Relaxed point defects in Ba2Ga3Ge (Pmm2)

Each is one defect in a periodic cell, named by the atoms that it adds and removes. Nearby atoms may have rearranged, and its site needn't be the most stable one. Unless it was free, the lattice is the bulk crystal's, which may come from another functional.

One Ga vacancy (Ba24Ga35Ge12), relaxed in r2SCAN+rVV10:
71
Lattice="0 10.1634 -7.5381 0 0 -15.0763 -13.0928 20.3269 -15.0763" pbc="T T T"
Ge -10.933 25.365 -31.407
Ba -11.024 22.743 -28.957
Ga -8.76 20.327 -27.639
Ga -10.9 25.407 -26.404
Ga -10.924 20.327 -26.339
Ba -8.75 17.777 -25.099
Ba -8.75 22.877 -25.099
Ga -6.546 15.229 -23.887
Ge -10.933 25.453 -23.869
Ge -10.89 20.327 -23.831
Ga -8.727 15.216 -22.593
Ga -4.366 15.216 -22.593
Ga -8.685 20.327 -22.6
Ba -2.068 12.58 -21.419
Ba -10.921 17.789 -21.381
Ba -10.921 22.865 -21.381
Ba -6.546 12.689 -21.324
Ba -6.546 17.766 -21.342
Ga -4.333 10.163 -20.101
Ga -8.748 15.217 -20.1
Ga -4.345 15.217 -20.1
Ga -8.702 20.327 -20.125
Ga -6.546 10.163 -18.869
Ga -10.845 20.327 -18.86
Ga -10.9 25.411 -18.866
Ga -2.169 10.163 -18.801
Ga -6.546 15.243 -18.849
Ba -4.343 7.613 -17.561
Ba 0 7.63 -17.597
Ba -4.343 12.714 -17.561
Ba -8.743 17.784 -17.571
Ba -8.743 22.87 -17.571
Ga -6.546 10.163 -16.383
Ge -10.908 20.327 -16.381
Ge -2.16 5.038 -16.331
Ge -2.203 10.163 -16.293
Ga -6.546 15.262 -16.349
Ga 0 5.196 -15.066
Ga -4.408 10.163 -15.062
Ga -8.727 15.274 -15.055
Ga -4.366 15.274 -15.055
Ga -8.732 20.327 -15.098
Ba -11.024 17.911 -13.881
Ba -2.171 7.625 -13.843
Ba -6.546 12.724 -13.804
Ba -2.171 12.702 -13.843
Ba -6.546 17.801 -13.786
Ga -4.391 10.163 -12.587
Ga -8.748 15.273 -12.562
Ga -4.345 15.273 -12.562
Ge 0 0 -12.475
Ge 0 5.046 -12.541
Ga -2.193 5.08 -11.328
Ga -6.546 10.163 -11.288
Ga -2.248 10.163 -11.322
Ga -6.546 15.248 -11.311
Ba 0 2.534 -10.058
Ba -4.35 7.621 -10.032
Ba 0 7.7 -10.024
Ba -4.35 12.706 -10.032
Ge -2.16 5.126 -8.793
Ga -6.546 10.163 -8.798
Ge -2.185 10.163 -8.843
Ga -4.361 10.163 -7.56
Ga 0 0 -7.524
Ga 0 4.968 -7.528
Ba -2.068 7.747 -6.343
Ge 0 0 -4.998
Ge 0 5.117 -5.003
Ga -2.193 5.084 -3.79
Ba 0 2.463 -2.486
